Relaxed point defects in BaCuSb (P63/mmc)

Each is one defect in a periodic cell, named by the atoms that it adds and removes. Nearby atoms may have rearranged, and its site needn't be the most stable one. Unless it was free, the lattice is the bulk crystal's, which may come from another functional.

Ba in place of one Sb atom (Ba19Cu18Sb17, charge +2, atomic moments summing to 0.3 μB), relaxed in r2SCAN+rVV10:
54
Lattice="0 0 9.5185 13.7136 0 0 6.8568 11.8764 0" pbc="T T T"
Ba 13.727 7.926 0.046
Ba 0.001 0 0.098
Ba 4.589 0.004 0.071
Ba 9.151 0.008 0.104
Ba 11.427 3.957 0.087
Ba 15.993 3.96 0.059
Sb 4.578 5.291 2.324
Sb 9.103 5.315 2.305
Cu 6.836 6.578 2.318
Sb 6.861 9.165 2.272
Sb 6.866 1.344 2.388
Cu 4.586 2.639 2.384
Cu 9.14 2.658 2.381
Cu 11.427 6.639 2.375
Cu 15.995 6.636 2.38
Sb 11.448 9.248 2.378
Sb 16.009 9.25 2.384
Cu 9.181 10.538 2.372
Cu 13.727 10.587 2.378
Cu 18.276 10.554 2.375
Sb 2.283 1.334 2.495
Sb 13.717 5.286 2.461
Sb 11.456 1.344 2.569
Cu 13.726 2.66 2.649
Ba 6.908 11.511 4.526
Ba 11.211 4.164 4.596
Ba 6.854 3.976 4.729
Ba 2.466 4.091 4.667
Ba 4.574 7.901 4.729
Ba 9.144 7.907 4.732
Ba 13.724 7.967 4.756
Ba 11.467 11.868 4.762
Ba 15.975 11.865 4.761
Ba 13.555 2.394 6.52
Cu 6.876 1.289 7.144
Sb 4.602 2.675 7.123
Sb 9.125 2.707 7.139
Cu 4.592 5.308 7.143
Cu 9.143 5.323 7.144
Cu 13.72 5.51 7.139
Sb 6.865 6.598 7.112
Sb 16.029 6.624 7.143
Cu 6.883 9.203 7.145
Cu 11.457 9.269 7.142
Cu 16.016 9.275 7.141
Sb 9.128 10.541 7.138
Sb 18.348 10.519 7.139
Sb 11.419 6.62 7.154
Sb 13.733 10.559 7.199
Cu 2.556 1.181 7.284
Cu 11.052 1.108 7.351
Ba 6.846 3.962 9.514
Ba 9.164 7.924 9.5
Ba 18.277 7.913 9.508

Ba in place of one Sb atom (Ba19Cu18Sb17, charge -2, atomic moments summing to 0.3 μB), relaxed in r2SCAN+rVV10:
54
Lattice="0 0 9.5185 13.7136 0 0 6.8568 11.8764 0" pbc="T T T"
Ba 6.868 3.95 0.016
Ba 11.367 3.965 0.02
Ba 9.109 7.877 0.042
Ba 13.69 7.9 0.017
Ba 18.29 7.935 0.015
Ba 6.827 11.798 0.009
Ba 2.5 4.143 0.255
Cu 13.711 2.669 2.107
Sb 2.267 1.336 2.267
Sb 6.853 1.313 2.375
Sb 11.433 1.335 2.366
Cu 4.593 2.647 2.368
Cu 9.142 2.618 2.355
Sb 9.136 5.255 2.434
Sb 13.705 5.291 2.369
Cu 6.887 6.625 2.388
Cu 11.417 6.589 2.376
Cu 15.998 6.644 2.384
Sb 11.398 9.228 2.382
Sb 6.838 9.257 2.405
Sb 15.988 9.272 2.387
Cu 9.126 10.582 2.359
Cu 13.684 10.557 2.376
Cu 18.275 10.595 2.371
Sb 4.63 5.328 2.473
Ba 2.317 3.944 4.643
Ba 9.108 7.916 4.728
Ba 13.707 7.904 4.726
Ba 11.396 11.874 4.691
Ba 9.145 0.011 4.763
Ba 13.709 0.028 4.751
Ba 6.854 3.927 4.779
Ba 11.444 3.933 4.758
Ba 18.267 7.945 4.765
Cu 2.543 1.046 6.807
Cu 6.81 1.291 7.137
Cu 11.396 1.278 7.138
Sb 9.095 2.62 7.146
Cu 4.565 5.233 7.149
Cu 9.092 5.252 7.149
Cu 13.65 5.648 7.142
Sb 16.015 6.534 7.12
Sb 6.826 6.575 7.146
Sb 11.333 6.613 7.145
Cu 6.809 9.201 7.141
Cu 11.416 9.211 7.143
Cu 15.969 9.198 7.139
Sb 13.69 10.528 7.101
Sb 18.237 10.506 7.138
Sb 4.532 2.631 7.193
Sb 9.12 10.437 7.159
Ba 14.205 2.825 7.588
Ba 9.145 0.003 9.512
Ba 11.399 11.852 9.502

Ba in place of one Cu atom (Ba19Cu17Sb18, charge +1), loosely relaxed in r2SCAN+rVV10:
54
Lattice="0 0 9.5185 13.7136 0 0 6.8568 11.8764 0" pbc="T T T"
Ba 6.859 3.944 0.002
Sb 11.253 1.203 2.203
Sb 13.709 5.536 2.231
Sb 2.465 1.203 2.262
Sb 4.59 5.293 2.33
Sb 9.127 5.292 2.32
Cu 6.858 6.605 2.345
Cu 11.369 6.651 2.345
Sb 6.863 9.221 2.331
Sb 6.858 1.318 2.395
Cu 4.628 2.661 2.377
Cu 9.092 2.655 2.363
Cu 16.054 6.645 2.352
Sb 11.429 9.245 2.391
Sb 16.002 9.244 2.391
Cu 9.166 10.491 2.361
Cu 18.27 10.494 2.358
Cu 13.716 10.561 2.385
Ba 13.704 2.684 3.48
Ba 4.584 0.001 4.739
Ba 9.159 0.007 4.728
Ba 6.857 3.954 4.735
Ba 9.148 7.923 4.739
Ba 13.722 7.924 4.739
Ba 18.276 7.921 4.738
Ba 2.608 4.142 4.883
Ba 11.097 4.147 4.88
Ba 6.861 11.544 4.85
Cu 2.294 1.296 7.041
Cu 11.423 1.303 7.04
Sb 13.711 2.623 6.986
Cu 13.711 5.266 7.034
Sb 13.72 10.555 7.038
Cu 6.856 1.299 7.127
Sb 6.854 6.593 7.114
Cu 6.856 9.2 7.142
Cu 11.441 9.241 7.123
Cu 15.995 9.232 7.125
Sb 4.59 2.615 7.167
Sb 9.119 2.617 7.161
Cu 4.601 5.285 7.18
Cu 9.109 5.291 7.165
Sb 11.434 6.62 7.165
Sb 15.993 6.613 7.176
Sb 9.163 10.533 7.162
Sb 18.266 10.538 7.155
Ba 13.713 0.01 9.489
Ba 15.981 3.939 9.505
Ba 11.444 3.951 9.492
Ba 9.143 7.925 9.51
Ba 18.282 7.93 9.517
Ba 13.715 8.035 9.458
Ba 11.502 11.836 9.478
Ba 15.917 11.829 9.464

Cu in place of one Ba atom (Ba17Cu19Sb18, charge -1), loosely relaxed in r2SCAN+rVV10:
54
Lattice="0 0 9.5185 13.7136 0 0 6.8568 11.8764 0" pbc="T T T"
Ba 4.495 0.004 0.032
Ba 9.223 0 0.033
Ba 2.246 3.883 0.033
Ba 11.474 3.876 0.032
Ba 6.859 3.959 0.024
Ba 13.715 7.918 0.035
Ba 9.098 7.995 0.03
Ba 18.324 7.988 0.036
Sb 2.283 1.329 2.405
Sb 6.86 1.343 2.383
Sb 11.43 1.332 2.417
Cu 4.553 2.649 2.395
Cu 13.714 2.636 2.399
Cu 9.16 2.654 2.394
Sb 4.574 5.292 2.378
Sb 9.15 5.296 2.367
Sb 13.714 5.293 2.394
Cu 6.86 6.634 2.387
Cu 11.429 6.625 2.386
Cu 16.001 6.618 2.388
Sb 6.858 9.258 2.403
Sb 11.438 9.259 2.4
Sb 16.001 9.253 2.404
Cu 9.13 10.583 2.388
Cu 13.72 10.588 2.388
Cu 18.301 10.584 2.378
Ba 13.711 0 4.616
Ba 4.567 0.005 4.762
Ba 9.155 0.001 4.765
Ba 11.432 3.95 4.762
Ba 2.284 3.951 4.767
Ba 6.859 3.961 4.777
Ba 4.581 7.92 4.761
Ba 9.135 7.914 4.765
Ba 13.718 7.915 4.791
Sb 13.714 2.613 7.119
Sb 18.286 10.549 7.119
Sb 9.145 10.551 7.102
Cu 2.224 1.274 7.167
Cu 6.856 1.306 7.175
Cu 11.491 1.274 7.166
Sb 4.554 2.612 7.162
Sb 9.158 2.607 7.166
Cu 9.139 5.249 7.179
Cu 4.582 5.255 7.174
Cu 13.716 5.284 7.198
Sb 6.859 6.605 7.173
Sb 11.412 6.569 7.199
Sb 16.015 6.573 7.194
Cu 11.452 9.203 7.172
Cu 15.979 9.205 7.173
Cu 6.861 9.295 7.173
Sb 13.713 10.554 7.18
Cu 6.856 11.858 7.783
